Relaxed crystal structures

GeTa4Te4 (Ibam), relaxed in r2SCAN+rVV10:
{"group": "Ibam", "cell": {"a": 10.757, "b": 18.514, "c": 4.837}, "sites": [["Ge", "4a", 0, 0, 0.25], ["Ta", "8j", 0.0838, 0.1162, 0], ["Ta", "8j", 0.7985, 0.0482, 0], ["Te", "8j", 0.3429, 0.0826, 0], ["Te", "8j", 0.8603, 0.1979, 0]]}

GeNb2Te4 (P21/c), relaxed in r2SCAN+rVV10:
{"group": "P2_1/c", "cell": {"a": 7.55, "b": 7.946, "c": 6.494, "beta": 106.62}, "sites": [["Ge", "2a", 0, 0, 0], ["Nb", "4e", -0.0007, 0.1595, 0.6061], ["Te", "4e", 0.2608, 0.116, 0.3731], ["Te", "4e", 0.7374, 0.1153, 0.1988]]}

GeNb2Te2Se2 (P21/c), relaxed in r2SCAN+rVV10:
{"group": "P2_1/c", "cell": {"a": 7.351, "b": 7.814, "c": 6.316, "beta": 103.85}, "sites": [["Ge", "2a", 0, 0, 0], ["Nb", "4e", 0.0027, 0.1596, 0.6072], ["Te", "4e", 0.2726, 0.1118, 0.3613], ["Se", "4e", 0.7661, 0.1154, 0.2231]]}

GeNbVTe4 (P21), relaxed in r2SCAN+rVV10:
{"group": "P2_1", "cell": {"a": 7.508, "b": 7.792, "c": 6.435, "beta": 106.72}, "sites": [["Ge", "2a", 0.0003, 0, 0.7529], ["Nb", "2a", -0.0005, 0.1558, 0.3544], ["V", "2a", 0.001, 0.8404, 0.1457], ["Te", "2a", 0.2566, 0.1191, 0.1157], ["Te", "2a", 0.7419, 0.118, 0.9427], ["Te", "2a", 0.7402, 0.8802, 0.3673], ["Te", "2a", 0.262, 0.8805, 0.5427]]}

In2Ge2TeSe (R3m), relaxed in r2SCAN+rVV10:
{"group": "R3m", "cell": {"a": 4.104, "c": 36.066}, "sites": [["Te", "3a", 0, 0, 0.1256], ["Se", "3a", 0, 0, 0.8833], ["In", "3a", 0, 0, 0.2503], ["In", "3a", 0, 0, 0.7511], ["Ge", "3a", 0, 0, 0.3231], ["Ge", "3a", 0, 0, 0.6785]]}

In2GeTeSe (P3m1), relaxed in r2SCAN+rVV10:
{"group": "P3m1", "cell": {"a": 4.13, "c": 20.742}, "sites": [["Ge", "1b", "1/3", "2/3", 0.0191], ["In", "1b", "1/3", "2/3", 0.1454], ["Te", "1a", 0, 0, 0.2165], ["Se", "1b", "1/3", "2/3", 0.3749], ["In", "1a", 0, 0, 0.4332], ["In", "1a", 0, 0, 0.5679], ["Se", "1b", "1/3", "2/3", 0.6262], ["Te", "1a", 0, 0, 0.7837], ["In", "1c", "2/3", "1/3", 0.8547], ["Ge", "1c", "2/3", "1/3", 0.981]]}
